Relaxed point defects in Zr15N16 (P-1)

Each is one defect in a periodic cell, named by the atoms that it adds and removes. Nearby atoms may have rearranged, and its site needn't be the most stable one. Unless it was free, the lattice is the bulk crystal's, which may come from another functional.

One interstitial Fe atom (FeN48Zr45, net moment 3.7 μB), relaxed in r2SCAN with the lattice free:
94
Lattice="5.6123 2.4997 -8.1804 3.7209 5.8458 8.178 7.4796 -8.3436 0.0079" pbc="T T T"
N 7.47 1.659 -7.159
Zr 9.35 0.76 -6.188
N 12.169 -5.435 -6.145
N 8.369 -1.25 -6.06
Zr 10.271 -2.082 -5.18
N 9.381 -4.188 -5.099
N 5.621 -0.016 -5.116
Zr 6.56 2.071 -5.12
Zr 11.233 -5.004 -4.11
N 12.155 -2.929 -4.087
Zr 13.076 -0.853 -4.064
N 2.818 1.24 -4.092
N 8.415 1.243 -4.091
Zr 7.459 -0.845 -4.042
N 9.32 -1.672 -3.086
N 14.929 -1.67 -3.075
Zr 10.269 0.415 -3.062
N 5.605 2.5 -3.066
N 11.208 2.502 -3.066
Zr 8.411 -3.766 -3.039
Zr 4.67 0.409 -3.047
Zr 6.559 4.569 -3.003
N 8.46 3.736 -2.122
Zr 9.352 -6.647 -2.017
N 10.293 -4.597 -2.034
Zr 5.527 -2.541 -2.004
Zr 11.142 -2.508 -2.047
N 6.528 -0.424 -2.017
N 12.141 -0.422 -2.029
Zr 7.479 1.727 -1.995
Zr 9.245 5.822 -2.008
N 13.005 -3.311 -1.057
N 11.122 5.027 -1.062
Zr 6.517 -5.378 -0.998
N 7.445 -3.337 -1.035
Zr 2.795 -1.335 -0.989
Zr 8.38 -1.3 -1.005
Zr 14.002 -1.317 -0.996
N 3.749 0.829 -1.021
N 9.36 0.827 -1.023
Zr 4.713 2.963 -1
Zr 10.279 2.969 -0.998
Zr 7.494 -8.325 0.007
N 8.415 -6.248 0.007
Fe 9.35 -4.176 0.005
N 4.699 -2.05 0
N 10.281 -2.109 -0.001
Zr 5.609 -0.007 -0.001
Zr 11.202 -0.032 -0.001
N 6.518 2.037 -0.001
N 12.108 2.005 -0.006
N 8.442 6.327 0.002
Zr 6.504 -2.976 0.998
Zr 12.18 -2.979 1.004
N 7.468 -0.842 1.019
N 13.071 -0.843 1.017
Zr 2.838 1.286 1.003
Zr 8.422 1.322 0.987
Zr 14.028 1.306 1
N 3.772 3.324 1.034
Zr 10.271 5.364 0.994
N 5.692 -5.046 1.063
N 9.428 3.305 1.058
N 8.403 -3.76 2.04
Zr 9.345 -1.709 2.024
N 4.689 0.411 2.015
N 10.292 0.416 2.006
Zr 5.69 2.528 2.002
Zr 11.305 2.51 2.004
Zr 7.47 6.617 2
Zr 7.556 -5.849 2.052
N 6.496 4.601 2.122
Zr 10.286 -4.59 3.044
Zr 6.547 -0.422 3.045
Zr 8.395 3.758 2.998
N 5.612 -2.513 3.064
N 11.22 -2.517 3.068
Zr 12.158 -0.436 3.054
N 1.898 1.658 3.084
N 7.49 1.664 3.074
Zr 3.758 0.832 4.041
Zr 9.363 0.829 4.033
N 8.399 -1.253 4.091
N 4.674 2.911 4.093
N 10.264 2.921 4.083
Zr 5.576 5.004 4.144
Zr 10.26 -2.075 5.13
N 11.198 0.006 5.116
N 7.448 4.168 5.102
Zr 6.543 2.074 5.178
N 8.442 1.232 6.054
Zr 7.467 -0.784 6.176
N 4.646 5.417 6.17
N 9.346 -1.669 7.168
